Relaxed crystal structures

CdZnPb2Sb4 (I-4), relaxed in r2SCAN+rVV10:
{"group": "I-4", "cell": {"a": 6.467, "c": 13.073}, "sites": [["Cd", "2a", 0, 0, 0], ["Zn", "2c", 0, 0.5, 0.25], ["Pb", "2b", 0, 0, 0.5], ["Pb", "2d", 0, 0.5, 0.75], ["Sb", "8g", 0.2381, 0.2762, 0.3706]]}
